Relaxed structures from a DFT study of a Ge vacancy near the interface of pseudomorphic Si0.5Ge0.5 on Si(001)

They can include metastable forms and reference structures, such as a clean host or a free molecule. Learned potentials proposed many of the starting structures, and made any amorphous part.

A periodic cell (Ge119Si360, charge -1, net moment 1 μB), relaxed in HSE06:
479
Lattice="12.174 12.174 0 -12.174 12.174 0 0 0 33.1968" pbc="T T T"
Si -0.584 1.817 0.69
Ge -1.828 5.466 0.681
Ge 1.839 6.665 0.729
Si -6.712 7.972 0.703
Si 5.452 7.98 0.681
Ge -3.063 9.148 0.696
Ge 9.117 9.179 0.697
Ge 0.637 10.3 0.695
Si -7.906 11.57 0.738
Si 4.258 11.579 0.74
Ge -4.269 12.767 0.689
Ge 7.903 12.777 0.705
Si -0.583 13.989 0.671
Si -9.128 15.196 0.741
Si 3.039 15.195 0.742
Si -5.506 16.444 0.667
Si 6.669 16.442 0.685
Ge -1.83 17.65 0.665
Ge 1.829 18.846 0.729
Ge 0.625 22.479 0.718
Ge 6.059 6.123 2.034
Ge -1.173 3.625 2.12
Si 2.426 4.812 2.131
Ge -6.106 6.113 2.067
Ge -2.39 7.315 2.141
Si 1.231 8.493 2.134
Si -7.28 9.768 2.118
Si 4.888 9.77 2.105
Si -3.706 10.945 2.111
Si 8.477 10.967 2.136
Ge -12.147 12.193 2.128
Ge 0.035 12.185 2.097
Si -8.518 13.382 2.118
Si 3.634 13.385 2.133
Ge -4.924 14.63 2.1
Ge 7.24 14.632 2.129
Ge -1.183 15.8 2.091
Si 2.405 16.988 2.121
Ge -2.381 19.51 2.116
Si 1.222 20.665 2.151
Si 0.639 4.254 3.54
Ge 4.249 5.474 3.52
Ge -4.28 6.736 3.542
Si -0.535 7.873 3.527
Ge -9.119 9.152 3.532
Ge 3.056 9.153 3.525
Si -5.487 10.376 3.53
Si 6.676 10.372 3.518
Ge -1.849 11.517 3.461
Ge 10.317 11.552 3.525
Si -10.302 12.79 3.526
Si 1.838 12.794 3.54
Si -6.723 13.967 3.518
Si 5.426 13.969 3.536
Ge -3.05 15.219 3.515
Ge 9.123 15.218 3.543
Si 0.614 16.427 3.523
Ge 4.218 17.65 3.512
Ge -4.288 18.945 3.479
Si -0.549 20.038 3.543
Si 0.026 6.063 4.899
Si 3.655 7.307 4.916
Si -4.898 8.57 4.913
Si 7.285 8.573 4.897
Ge -1.185 9.695 4.91
Si -9.688 11.02 4.926
Si 2.455 11.009 4.921
Si -6.067 12.201 4.917
Si 6.075 12.176 4.911
Ge -2.439 13.336 4.922
Ge -3.695 17.1 4.897
Si -0.009 18.206 4.91
Si 3.624 19.469 4.922
Ge -1.178 21.87 4.926
Ge 1.253 2.428 4.965
Ge -3.692 4.877 4.984
Ge 9.732 13.385 5.011
Ge 1.167 14.609 4.973
Ge -7.27 15.787 4.962
Ge 4.827 15.793 4.965
Ge 1.845 6.667 6.325
Ge -6.718 7.903 6.302
Ge 5.491 7.891 6.306
Ge -3.062 9.112 6.337
Si -7.874 11.623 6.29
Si 4.262 11.596 6.289
Si -4.276 12.845 6.327
Si 7.848 12.786 6.34
Ge 1.807 18.812 6.328
Ge -3.052 21.244 6.339
Ge 0.66 22.599 6.345
Si -0.579 1.822 6.388
Ge -1.786 5.486 6.36
Ge 0.624 10.439 6.351
Si -0.693 13.997 6.388
Si -9.093 15.238 6.384
Si 2.987 15.225 6.384
Si -5.413 16.388 6.352
Si 6.66 16.388 6.367
Ge -1.837 17.594 6.357
Si -1.176 3.633 7.733
Ge 1.186 8.534 7.744
Ge -7.314 9.791 7.709
Ge 4.865 9.774 7.706
Ge -3.606 11.034 7.728
Ge 8.577 10.984 7.73
Si 7.252 14.583 7.724
Si -4.392 14.762 7.708
Si -1.75 15.618 7.739
Ge 1.192 20.692 7.747
Si 2.485 4.858 7.757
Si -2.487 7.287 7.765
Si -12.092 12.239 7.796
Si -0.04 12.236 7.796
Ge 3.634 13.384 7.755
Ge -8.316 13.46 7.771
Si 2.268 16.96 7.774
Ge -6.045 18.207 7.76
Ge 6.002 18.203 7.766
Si -2.474 19.411 7.767
Si -4.302 6.688 9.122
Ge -5.46 10.4 9.149
Si 10.428 11.558 9.139
Si 5.474 14.021 9.149
Si -6.356 14.153 9.12
Ge 9.127 15.19 9.077
Ge 0.296 16.303 9.13
Si 4.123 17.572 9.147
Ge 0.639 4.26 9.16
Si 4.28 5.436 9.151
Ge -0.686 7.956 9.191
Ge -9.139 9.155 9.177
Ge 3.033 9.154 9.182
Ge 6.734 10.319 9.16
Si -1.853 11.716 9.195
Si -10.238 12.841 9.152
Si 1.784 12.805 9.163
Si -4.188 18.694 9.177
Ge -0.663 20.054 9.181
Ge -3.522 16.666 10.407
Ge -3.672 4.873 10.512
Si -1.299 9.847 10.543
Si -9.745 11.019 10.529
Si 2.386 11.007 10.529
Ge 9.751 13.357 10.546
Ge -2.557 13.723 10.454
Si -7.248 15.822 10.531
Si 4.8 15.798 10.532
Si -1.251 21.921 10.546
Si 1.303 2.434 10.568
Si 0.027 6.11 10.556
Ge 3.674 7.259 10.575
Ge 7.353 8.405 10.554
Ge -4.869 8.511 10.557
Ge 6.117 12.208 10.571
Ge -5.992 12.289 10.578
Si 1.181 14.586 10.573
Si -0.03 18.206 10.562
Ge 3.635 19.424 10.578
Ge -1.808 5.501 11.937
Ge 0.568 10.379 11.933
Ge -7.921 11.637 11.923
Ge 4.208 11.603 11.942
Si -9.067 15.228 11.934
Si 3.003 15.223 11.937
Ge 6.646 16.394 11.942
Ge -1.871 17.632 11.941
Si 1.787 18.782 11.943
Ge 0.599 22.546 11.919
Ge -0.547 1.81 11.957
Si 1.827 6.641 11.958
Si -6.694 7.882 11.954
Si 5.508 7.873 11.967
Si -3.057 9.206 11.956
Si 9.131 9.173 11.954
Si -4.168 12.836 12.013
Si 7.942 12.79 12.002
Ge -0.647 13.964 11.972
Ge -5.423 16.411 11.951
Si 2.458 4.847 13.343
Ge 1.215 8.491 13.327
Ge -7.279 9.743 13.315
Ge 4.89 9.725 13.327
Si 8.562 10.975 13.347
Si -8.511 13.442 13.347
Si 3.625 13.439 13.335
Ge 1.21 20.647 13.315
Ge -1.207 3.659 13.395
Ge -2.484 7.356 13.353
Si -3.605 11.003 13.356
Si -0.038 12.158 13.391
Si -4.845 14.599 13.394
Si 7.328 14.597 13.364
Ge -1.205 15.834 13.424
Si 2.424 17.019 13.359
Ge -6.095 18.245 13.413
Ge 6.054 18.254 13.404
Ge -2.491 19.502 13.363
Si -0.01 24.327 13.377
Si 0.654 4.274 14.742
Si 10.359 11.556 14.747
Ge -10.338 12.792 14.731
Ge 1.816 12.792 14.738
Si 4.224 5.452 14.788
Si -4.267 6.669 14.781
Ge -0.631 7.95 14.798
Ge 3.064 9.076 14.784
Ge -5.435 10.388 14.759
Ge 6.734 10.381 14.763
Si -1.819 11.551 14.773
Ge -6.69 14.009 14.789
Ge 5.469 14.009 14.759
Si -3.072 15.242 14.786
Si 9.1 15.24 14.763
Si 0.64 16.45 14.773
Si 4.207 17.627 14.784
Si -4.266 18.847 14.805
Ge -0.635 20.119 14.793
Ge 3.064 21.25 14.764
Ge 9.723 13.393 16.147
Ge 1.224 2.467 16.183
Si -3.657 4.866 16.154
Ge 0.019 6.067 16.181
Si 3.657 7.248 16.19
Ge -4.859 8.5 16.185
Ge 7.314 8.503 16.199
Si -1.229 9.782 16.196
Ge -9.73 10.946 16.187
Ge 2.442 10.951 16.194
Si -6.092 12.176 16.198
Si 6.077 12.183 16.184
Ge -2.451 13.395 16.166
Ge 1.224 14.64 16.198
Si -7.311 15.849 16.181
Si 4.863 15.848 16.168
Si -3.657 17.04 16.173
Ge 0.015 18.25 16.196
Si 3.655 19.429 16.184
Si -1.229 21.96 16.181
Si -1.849 5.456 17.549
Si -5.483 16.447 17.54
Si 6.693 16.445 17.526
Si -0.62 1.834 17.567
Si 1.85 6.697 17.581
Si -6.719 7.893 17.56
Si 5.452 7.895 17.568
Si -3.02 9.139 17.572
Si 0.584 10.353 17.573
Si -7.888 11.564 17.574
Si 4.288 11.571 17.573
Si -4.286 12.774 17.569
Si 7.886 12.778 17.556
Si -0.619 14.006 17.581
Si -9.097 15.232 17.573
Si 3.083 15.231 17.573
Si -1.851 17.635 17.562
Si 1.852 18.878 17.582
Si -3.016 21.321 17.572
Si 0.582 22.53 17.564
Si -0.006 0.01 18.923
Si -1.231 3.65 18.925
Si 2.444 4.87 18.937
Si -2.425 7.296 18.911
Si 1.214 8.525 18.922
Si -7.307 9.727 18.922
Si 4.867 9.732 18.923
Si -3.658 10.955 18.928
Si 8.516 10.963 18.922
Si -0.005 12.181 18.931
Si -8.512 13.394 18.923
Si 3.666 13.396 18.927
Si -4.879 14.617 18.91
Si 7.296 14.619 18.903
Si -1.23 15.827 18.933
Si 2.449 17.046 18.934
Si -6.087 18.257 18.925
Si 6.088 18.254 18.917
Si -2.425 19.478 18.917
Si 1.214 20.705 18.921
Si 0.604 4.261 20.279
Si 4.267 5.478 20.295
Si -4.258 6.696 20.272
Si -0.606 7.903 20.282
Si -9.135 9.138 20.284
Si 3.038 9.138 20.284
Si -5.48 10.337 20.284
Si 6.695 10.34 20.282
Si -1.833 11.569 20.287
Si 10.342 11.573 20.282
Si -10.347 12.788 20.277
Si 1.83 12.787 20.28
Si -6.693 14.005 20.286
Si 5.486 14.007 20.285
Si -3.056 15.217 20.285
Si 9.118 15.217 20.28
Si 0.609 16.436 20.28
Si 4.27 17.652 20.292
Si -4.257 18.875 20.277
Si -0.604 20.081 20.283
Si 1.214 2.436 21.639
Si -3.655 4.872 21.638
Si 0.002 6.083 21.645
Si 3.653 7.31 21.642
Si -4.868 8.516 21.643
Si 7.307 8.52 21.645
Si -1.221 9.735 21.637
Si -9.741 10.963 21.642
Si 2.433 10.962 21.644
Si -6.087 12.172 21.638
Si 6.089 12.173 21.638
Si -2.443 13.393 21.646
Si 9.732 13.395 21.644
Si 1.216 14.611 21.64
Si -3.654 17.048 21.641
Si 0.004 18.259 21.645
Si 3.653 19.483 21.641
Si -1.22 21.914 21.635
Si -7.303 15.826 21.652
Si 4.873 15.827 21.651
Si -0.612 1.829 23
Si 3.04 3.045 23.002
Si -1.828 5.477 23
Si 1.827 6.697 23.002
Si -6.695 7.913 23.002
Si 5.479 7.915 23.003
Si -3.043 9.127 23.003
Si 0.604 10.349 22.999
Si -7.914 11.569 23
Si 4.262 11.569 22.999
Si -4.265 12.779 23.004
Si 7.911 12.78 23.004
Si -0.612 14.002 23
Si 3.042 15.219 23.002
Si -5.476 16.438 23.007
Si 6.699 16.437 23.006
Si -1.825 17.652 23.001
Si 1.829 18.871 23.003
Si -3.041 21.304 23.003
Si 0.605 22.525 22.998
Si -1.219 3.653 24.362
Si 2.434 4.871 24.362
Si -6.088 6.088 24.364
Si 6.087 6.089 24.365
Si -2.435 7.302 24.363
Si 1.214 8.524 24.359
Si -7.305 9.741 24.358
Si 4.87 9.742 24.359
Si -3.655 10.953 24.362
Si 8.522 10.955 24.363
Si -0.005 12.175 24.36
Si 12.169 12.176 24.36
Si -8.524 13.394 24.36
Si 3.651 13.393 24.359
Si -4.869 14.608 24.363
Si 7.306 14.608 24.362
Si -1.218 15.827 24.363
Si 2.435 17.044 24.362
Si -2.433 19.477 24.362
Si 1.215 20.699 24.359
Si -3.043 3.041 25.724
Si 0.607 4.266 25.721
Si 4.26 5.476 25.722
Si -4.261 6.693 25.724
Si -0.611 7.915 25.722
Si -9.132 9.133 25.716
Si 3.042 9.133 25.715
Si -5.481 10.345 25.721
Si 6.695 10.346 25.72
Si -1.83 11.565 25.722
Si 10.346 11.567 25.724
Si -10.351 12.787 25.718
Si 1.824 12.786 25.717
Si -6.697 14.001 25.72
Si 5.478 14 25.718
Si -3.043 15.215 25.723
Si 0.608 16.44 25.722
Si 4.261 17.65 25.722
Si -4.258 18.868 25.723
Si -0.609 20.09 25.724
Si 1.217 2.441 27.078
Si -3.653 4.865 27.085
Si -0.003 6.09 27.084
Si 3.648 7.305 27.075
Si -4.872 8.518 27.082
Si 7.304 8.521 27.079
Si -1.222 9.74 27.083
Si -9.74 10.96 27.073
Si 2.434 10.96 27.073
Si -6.09 12.173 27.078
Si 6.086 12.174 27.077
Si -2.435 13.39 27.086
Si 9.74 13.392 27.087
Si 1.218 14.614 27.079
Si -7.304 15.824 27.082
Si 4.871 15.823 27.08
Si -3.652 17.04 27.083
Si -0.001 18.265 27.085
Si 3.648 19.478 27.075
Si -1.22 21.916 27.085
Si -0.604 1.83 28.442
Si 3.043 3.045 28.441
Si -1.828 5.476 28.444
Si 1.825 6.7 28.441
Si -6.701 7.904 28.435
Si 5.475 7.907 28.431
Si -3.049 9.13 28.444
Si 9.125 9.135 28.445
Si 0.61 10.353 28.433
Si -7.917 11.565 28.436
Si 4.259 11.567 28.434
Si -4.267 12.781 28.44
Si 7.908 12.783 28.441
Si -0.605 14.002 28.441
Si 3.046 15.221 28.44
Si -5.478 16.429 28.444
Si 6.694 16.426 28.445
Si -1.827 17.652 28.443
Si 1.827 18.876 28.443
Si 0.612 22.53 28.437
Si -1.214 3.651 29.806
Si 2.438 4.874 29.8
Si 6.078 6.082 29.796
Si -2.445 7.299 29.802
Si 1.215 8.532 29.794
Si -7.309 9.732 29.787
Si 4.869 9.735 29.782
Si -3.657 10.958 29.803
Si 8.517 10.964 29.805
Si -12.16 12.182 29.801
Si 0.012 12.177 29.798
Si -8.527 13.39 29.799
Si 3.651 13.392 29.797
Si -4.877 14.6 29.807
Si 7.298 14.601 29.811
Si -1.213 15.825 29.803
Si 2.442 17.05 29.801
Si 6.077 18.251 29.799
Si -2.444 19.479 29.799
Si 1.219 20.708 29.798
Si -0.612 7.914 31.147
Si 3.049 9.134 31.148
Si -1.818 11.57 31.146
Si 10.357 11.581 31.149
Si -0.613 20.097 31.145
Si 0.621 4.253 31.162
Si 4.258 5.48 31.169
Si -4.278 6.688 31.159
Si -9.125 9.133 31.162
Si -5.493 10.344 31.151
Si 6.679 10.354 31.154
Si -10.337 12.778 31.179
Si 1.838 12.779 31.169
Si -6.712 13.999 31.167
Si 5.463 14.003 31.172
Si -3.043 15.21 31.156
Si 9.131 15.21 31.163
Si 0.622 16.43 31.157
Si 4.259 17.654 31.179
Si -4.278 18.873 31.157
Si 1.237 2.434 32.54
Si -3.69 4.851 32.512
Si 0.009 6.088 32.493
Si 3.663 7.322 32.515
Si -4.903 8.514 32.508
Si 7.275 8.529 32.51
Si -1.218 9.742 32.495
Si -9.701 10.954 32.539
Si 2.479 10.955 32.523
Si -6.123 12.159 32.513
Si 6.05 12.167 32.523
Si -2.407 13.391 32.514
Si 9.766 13.397 32.527
Si 1.239 14.609 32.53
Si -7.332 15.821 32.535
Si 4.843 15.821 32.546
Si -3.691 17.031 32.499
Si 0.008 18.269 32.484
Si 3.668 19.495 32.531
Si -1.215 21.929 32.494

A periodic cell (Ge119Si360, charge -2), relaxed in HSE06:
479
Lattice="12.174 12.174 0 -12.174 12.174 0 0 0 33.1968" pbc="T T T"
Si -0.597 1.815 0.685
Ge -1.843 5.467 0.679
Ge 1.823 6.667 0.724
Si -6.73 7.96 0.702
Si 5.447 7.974 0.691
Ge -3.075 9.156 0.709
Ge 9.106 9.166 0.712
Ge 0.617 10.312 0.712
Si -7.922 11.562 0.741
Ge -4.282 12.769 0.705
Ge 7.886 12.775 0.709
Si -0.602 13.993 0.694
Si -9.142 15.192 0.74
Si -5.514 16.44 0.681
Si 6.651 16.438 0.688
Ge -1.844 17.64 0.688
Ge 0.608 22.458 0.736
Si 4.227 11.591 0.766
Si 3.01 15.197 0.769
Ge 1.807 18.828 0.752
Ge 0.014 0.018 2.122
Ge -1.193 3.623 2.115
Si 2.405 4.814 2.121
Ge 6.059 6.119 2.052
Ge -2.404 7.313 2.143
Si 1.217 8.494 2.133
Si -7.305 9.751 2.115
Si 4.878 9.77 2.104
Si -3.715 10.952 2.134
Si 8.464 10.965 2.137
Ge 0.011 12.193 2.128
Si -8.532 13.377 2.118
Ge -4.929 14.632 2.124
Ge 7.215 14.627 2.134
Ge -1.203 15.794 2.129
Ge 6.044 18.278 2.073
Ge -2.398 19.498 2.142
Si 3.583 13.393 2.176
Si 2.361 16.974 2.167
Si 1.186 20.635 2.181
Si 0.62 4.252 3.532
Ge 4.224 5.476 3.507
Ge -4.298 6.725 3.539
Si -0.548 7.874 3.528
Ge 3.044 9.158 3.517
Si -5.513 10.356 3.52
Si 6.665 10.372 3.521
Ge -1.872 11.545 3.506
Ge 10.308 11.554 3.517
Si -10.318 12.784 3.523
Si -6.742 13.962 3.521
Si 5.401 13.97 3.548
Ge 9.105 15.213 3.539
Ge 4.195 17.643 3.524
Ge -4.291 18.917 3.52
Ge 3.032 21.308 3.536
Si 1.774 12.832 3.61
Ge -3.068 15.22 3.562
Si 0.568 16.422 3.597
Si -0.576 19.992 3.597
Si 0.014 6.06 4.895
Si 3.642 7.312 4.906
Si -4.916 8.556 4.908
Si 7.279 8.575 4.898
Ge -1.193 9.695 4.914
Si -9.715 11.006 4.92
Si 2.447 11.012 4.916
Si -6.104 12.17 4.901
Si 6.062 12.176 4.913
Ge -7.305 15.794 4.949
Si 3.59 19.455 4.937
Ge -1.189 21.874 4.915
Ge 1.229 2.424 4.955
Ge -3.712 4.868 4.983
Ge -2.453 13.358 5
Ge 9.716 13.382 5.005
Ge 4.788 15.785 4.982
Ge -3.671 17.095 4.974
Si -0.111 18.156 5.022
Ge 1.035 14.618 5.112
Ge 1.839 6.66 6.316
Ge -6.737 7.891 6.301
Ge 5.476 7.897 6.296
Ge -3.074 9.093 6.328
Ge 0.632 10.429 6.342
Si -7.905 11.603 6.278
Si 4.249 11.603 6.29
Si -4.339 12.809 6.314
Si 7.837 12.792 6.338
Si -5.462 16.377 6.337
Ge 1.774 18.788 6.347
Ge -3.052 21.26 6.327
Ge 0.642 22.588 6.345
Si -0.595 1.813 6.382
Si 3.053 3.056 6.368
Ge -1.798 5.473 6.352
Si 2.945 15.232 6.414
Si 6.638 16.386 6.369
Si -0.86 14.067 6.635
Ge -1.874 17.415 6.586
Si -1.179 3.625 7.727
Si 2.482 4.853 7.746
Ge 1.192 8.526 7.737
Ge -7.321 9.784 7.704
Ge 4.856 9.78 7.7
Ge -3.606 11.012 7.715
Ge 8.568 10.993 7.724
Ge -8.378 13.435 7.749
Si 7.247 14.588 7.724
Si -4.546 14.701 7.685
Ge -6.052 18.217 7.744
Si -2.464 19.433 7.736
Si -2.485 7.273 7.758
Si -12.116 12.229 7.791
Si -0.022 12.207 7.795
Ge 3.627 13.389 7.761
Si 2.256 16.961 7.822
Ge 6.001 18.203 7.772
Ge 1.185 20.686 7.751
Si -2.15 15.426 8.359
Si 4.279 5.442 9.136
Si -4.296 6.683 9.118
Ge -5.457 10.386 9.136
Si 10.416 11.556 9.138
Si -10.265 12.822 9.143
Si -6.448 14.119 9.081
Ge 9.126 15.189 9.074
Si -4.217 18.851 9.139
Ge 0.645 4.238 9.151
Ge -0.663 7.898 9.179
Ge -9.141 9.151 9.174
Ge 3.034 9.155 9.179
Ge 6.715 10.367 9.152
Si -1.789 11.557 9.171
Si 1.788 12.808 9.179
Si 5.468 14.04 9.15
Ge 0.282 16.292 9.163
Si 4.127 17.582 9.155
Ge -0.664 20.049 9.188
Ge -3.415 16.884 10.232
Ge -2.352 13.599 10.289
Ge -3.659 4.874 10.512
Si -9.735 11.016 10.524
Si 2.401 11.007 10.53
Ge -5.988 12.288 10.544
Ge 9.758 13.36 10.546
Si -7.244 15.818 10.496
Si 4.818 15.816 10.539
Si -1.241 21.924 10.543
Si 1.316 2.423 10.56
Si 0.047 6.077 10.553
Ge 3.681 7.26 10.567
Ge -4.856 8.508 10.553
Ge 7.331 8.488 10.558
Si -1.262 9.751 10.552
Ge 6.116 12.239 10.573
Si 1.254 14.616 10.589
Si 0.049 18.222 10.57
Ge 3.659 19.437 10.582
Ge -5.326 16.396 11.805
Ge -1.794 5.499 11.935
Ge 0.588 10.363 11.932
Ge -7.901 11.636 11.911
Ge 4.219 11.605 11.947
Si -4.097 12.884 11.876
Ge -0.583 13.95 11.943
Si -9.049 15.232 11.922
Ge 6.665 16.399 11.945
Ge -1.821 17.675 11.91
Ge 0.61 22.55 11.919
Ge -0.536 1.813 11.954
Si 1.841 6.634 11.953
Si -6.673 7.887 11.955
Si 5.512 7.883 11.96
Si -3.042 9.188 11.953
Si 9.139 9.193 11.953
Si 7.95 12.8 12.004
Si 3.051 15.221 11.963
Si 1.826 18.811 11.963
Si 2.478 4.844 13.335
Ge 1.234 8.482 13.326
Ge -7.26 9.75 13.311
Ge 4.9 9.726 13.331
Si -3.567 11.047 13.28
Si 8.576 10.988 13.349
Si -8.49 13.444 13.33
Si -4.78 14.612 13.305
Ge -6.035 18.215 13.332
Ge -2.469 19.516 13.349
Ge 1.237 20.666 13.327
Ge -1.192 3.66 13.395
Ge -2.474 7.348 13.358
Si -0.01 12.154 13.381
Si 3.658 13.437 13.351
Si 7.345 14.604 13.368
Ge -1.197 15.832 13.368
Si 2.447 17.027 13.361
Ge 6.067 18.258 13.405
Si 0.006 24.332 13.375
Si 0.672 4.277 14.738
Si 4.276 5.446 14.742
Ge -5.394 10.42 14.712
Si -1.803 11.557 14.747
Si 10.375 11.565 14.748
Ge -10.317 12.799 14.722
Ge 1.837 12.789 14.735
Ge -6.638 14.023 14.725
Si 0.641 16.449 14.743
Si -3.057 3.071 14.766
Si -4.255 6.668 14.783
Ge -0.617 7.95 14.793
Ge -9.085 9.091 14.772
Ge 3.078 9.074 14.785
Ge 6.748 10.384 14.761
Ge 5.495 14.008 14.772
Si -3.046 15.247 14.751
Si 4.223 17.631 14.789
Si -4.248 18.844 14.776
Ge -0.619 20.13 14.788
Ge -2.435 13.401 16.141
Si -7.277 15.847 16.146
Si -3.64 17.04 16.148
Ge 1.242 2.47 16.177
Si -3.644 4.869 16.158
Ge 0.034 6.068 16.177
Si 3.691 7.236 16.165
Ge -4.838 8.524 16.159
Ge 7.329 8.495 16.182
Si -1.22 9.789 16.18
Ge -9.711 10.958 16.188
Ge 2.456 10.951 16.195
Si -6.064 12.194 16.164
Si 6.097 12.181 16.192
Ge 9.738 13.398 16.15
Ge 1.231 14.646 16.181
Si 4.878 15.851 16.171
Ge 0.026 18.248 16.178
Si 3.672 19.436 16.184
Si -1.215 21.966 16.18
Si -1.834 5.458 17.547
Si -6.697 7.91 17.545
Si -9.067 15.235 17.55
Si -5.462 16.448 17.522
Si 6.705 16.448 17.53
Si -1.839 17.635 17.547
Si -0.602 1.838 17.565
Si 1.877 6.693 17.562
Si 5.469 7.893 17.558
Si -3.006 9.145 17.562
Si 0.592 10.356 17.564
Si -7.86 11.582 17.554
Si 4.301 11.571 17.573
Si -4.268 12.782 17.551
Si 7.903 12.779 17.561
Si -0.609 14.009 17.566
Si 3.089 15.234 17.565
Si 1.862 18.879 17.572
Si -3.005 21.32 17.563
Si 0.597 22.536 17.561
Si 0.006 0.013 18.922
Si -1.218 3.652 18.924
Si 2.465 4.867 18.922
Si -6.071 6.093 18.908
Si -2.414 7.301 18.905
Si 1.23 8.523 18.906
Si -7.291 9.741 18.908
Si 4.879 9.73 18.917
Si -3.647 10.962 18.916
Si 8.528 10.959 18.921
Si 0.003 12.184 18.922
Si -8.493 13.401 18.912
Si 3.673 13.399 18.921
Si -4.865 14.62 18.899
Si 7.307 14.62 18.904
Si -1.221 15.828 18.923
Si 2.458 17.049 18.927
Si -6.072 18.254 18.914
Si -2.415 19.476 18.907
Si 1.224 20.706 18.913
Si -3.045 3.044 20.279
Si 0.622 4.261 20.27
Si 4.281 5.479 20.287
Si -4.246 6.701 20.269
Si -0.592 7.904 20.272
Si -9.123 9.145 20.271
Si 3.047 9.138 20.277
Si -5.468 10.343 20.277
Si 6.704 10.34 20.28
Si -1.824 11.572 20.28
Si 10.353 11.573 20.281
Si -10.331 12.792 20.269
Si 1.836 12.789 20.274
Si -6.679 14.011 20.279
Si 5.492 14.009 20.282
Si -3.046 15.219 20.278
Si 0.617 16.438 20.273
Si 4.281 17.659 20.283
Si -4.247 18.875 20.271
Si -0.596 20.082 20.277
Si 1.224 2.437 21.635
Si -3.647 4.874 21.636
Si 0.012 6.083 21.639
Si 3.659 7.309 21.637
Si -4.86 8.52 21.638
Si 7.313 8.518 21.642
Si -1.212 9.736 21.629
Si -9.733 10.966 21.636
Si 2.438 10.963 21.638
Si -6.08 12.175 21.634
Si 6.094 12.174 21.635
Si -2.437 13.394 21.642
Si 9.738 13.394 21.643
Si 1.221 14.613 21.635
Si -7.294 15.828 21.648
Si 4.88 15.832 21.645
Si -3.648 17.048 21.637
Si 0.01 18.26 21.641
Si 3.66 19.489 21.634
Si -1.213 21.913 21.633
Si -0.605 1.829 22.997
Si 3.047 3.046 23
Si -1.82 5.478 22.997
Si 1.834 6.697 23
Si -6.69 7.916 22.998
Si 5.483 7.914 23.001
Si -3.036 9.129 22.998
Si 0.609 10.35 22.995
Si -7.908 11.571 22.996
Si 4.265 11.569 22.996
Si -4.26 12.781 23.003
Si 7.915 12.78 23.003
Si -0.607 14.004 22.997
Si 3.046 15.223 22.997
Si -5.47 16.439 23.006
Si 6.704 16.439 23.004
Si -1.821 17.653 22.999
Si 1.834 18.874 22.998
Si -3.037 21.304 23.001
Si 0.611 22.526 22.995
Si -0.003 0.002 24.359
Si -1.216 3.653 24.361
Si 2.437 4.871 24.362
Si -6.087 6.089 24.363
Si 6.088 6.088 24.365
Si -2.432 7.302 24.36
Si 1.216 8.524 24.357
Si -7.303 9.742 24.357
Si 4.871 9.742 24.357
Si -3.652 10.953 24.361
Si 8.522 10.954 24.363
Si -0.003 12.175 24.358
Si -8.522 13.393 24.359
Si 3.652 13.395 24.356
Si -4.868 14.608 24.363
Si 7.306 14.609 24.361
Si -1.217 15.827 24.361
Si 2.436 17.047 24.359
Si -2.432 19.477 24.362
Si 1.216 20.699 24.358
Si -3.043 3.041 25.724
Si 0.608 4.266 25.722
Si 4.26 5.476 25.724
Si -4.26 6.694 25.723
Si -0.61 7.916 25.723
Si -9.132 9.133 25.717
Si 3.042 9.133 25.716
Si -5.48 10.345 25.721
Si 6.694 10.347 25.721
Si -1.829 11.566 25.723
Si 10.345 11.567 25.725
Si -10.35 12.786 25.719
Si 1.824 12.788 25.716
Si -6.697 13.999 25.721
Si 5.477 14.001 25.718
Si -3.042 15.215 25.724
Si 0.608 16.441 25.721
Si 4.26 17.651 25.721
Si -4.259 18.869 25.725
Si -0.61 20.091 25.725
Si 1.214 2.439 27.081
Si -3.658 4.865 27.086
Si -0.005 6.09 27.086
Si 3.645 7.305 27.077
Si -4.876 8.517 27.084
Si 7.3 8.52 27.083
Si -1.225 9.74 27.085
Si -9.744 10.958 27.077
Si 2.431 10.96 27.074
Si -6.093 12.17 27.081
Si 6.081 12.174 27.079
Si -2.439 13.389 27.088
Si 9.734 13.391 27.089
Si 1.214 14.613 27.08
Si -7.307 15.821 27.085
Si 4.866 15.823 27.082
Si -3.656 17.039 27.086
Si -0.005 18.264 27.086
Si 3.644 19.477 27.077
Si -1.226 21.915 27.088
Si -0.61 1.827 28.444
Si 3.039 3.042 28.446
Si -1.833 5.477 28.446
Si 1.821 6.701 28.445
Si -6.707 7.903 28.44
Si 5.47 7.907 28.437
Si -3.054 9.131 28.447
Si 0.606 10.355 28.437
Si -7.922 11.561 28.441
Si 4.253 11.567 28.439
Si -4.272 12.78 28.444
Si 7.9 12.783 28.446
Si -0.61 14.002 28.444
Si 3.039 15.22 28.443
Si -5.483 16.427 28.448
Si 6.688 16.428 28.449
Si -1.832 17.651 28.447
Si 1.821 18.873 28.446
Si 0.606 22.526 28.441
Si 9.118 9.135 28.451
Si 0.003 0.003 29.806
Si -1.224 3.649 29.807
Si 2.432 4.873 29.802
Si 6.072 6.08 29.801
Si -2.454 7.3 29.805
Si 1.209 8.533 29.8
Si -7.319 9.727 29.795
Si 4.86 9.735 29.79
Si -3.665 10.958 29.808
Si 8.504 10.963 29.814
Si 0.004 12.177 29.805
Si -8.535 13.384 29.807
Si 3.639 13.391 29.803
Si -4.884 14.598 29.813
Si 7.284 14.6 29.817
Si -1.223 15.823 29.808
Si 2.429 17.046 29.806
Si 6.065 18.25 29.807
Si -2.452 19.476 29.805
Si 1.209 20.703 29.804
Si 0.611 4.252 31.161
Si 4.252 5.478 31.175
Si -4.288 6.69 31.164
Si -0.623 7.918 31.151
Si 3.04 9.136 31.16
Si -5.502 10.343 31.159
Si 6.665 10.355 31.168
Si -1.829 11.573 31.154
Si 10.346 11.575 31.157
Si -10.349 12.769 31.186
Si 1.826 12.781 31.18
Si -6.72 13.996 31.174
Si 5.446 14.004 31.181
Si -3.053 15.209 31.165
Si 9.119 15.209 31.164
Si 0.61 16.427 31.166
Si 4.244 17.648 31.186
Si -4.285 18.869 31.165
Si -0.623 20.09 31.154
Si 3.036 21.298 31.171
Si 1.225 2.432 32.538
Si -3.706 4.849 32.514
Si -0.006 6.088 32.49
Si 3.656 7.32 32.522
Si -4.914 8.515 32.519
Si 7.266 8.525 32.518
Si -1.231 9.745 32.504
Si -9.72 10.941 32.549
Si 2.462 10.958 32.536
Si -6.133 12.157 32.524
Si 6.024 12.17 32.539
Si -2.419 13.391 32.528
Si 9.751 13.395 32.528
Si 1.22 14.607 32.546
Si -7.339 15.818 32.543
Si -3.7 17.028 32.512
Si -0.01 18.261 32.499
Si 3.644 19.481 32.543
Si -1.229 21.921 32.504
Si 4.818 15.817 32.562
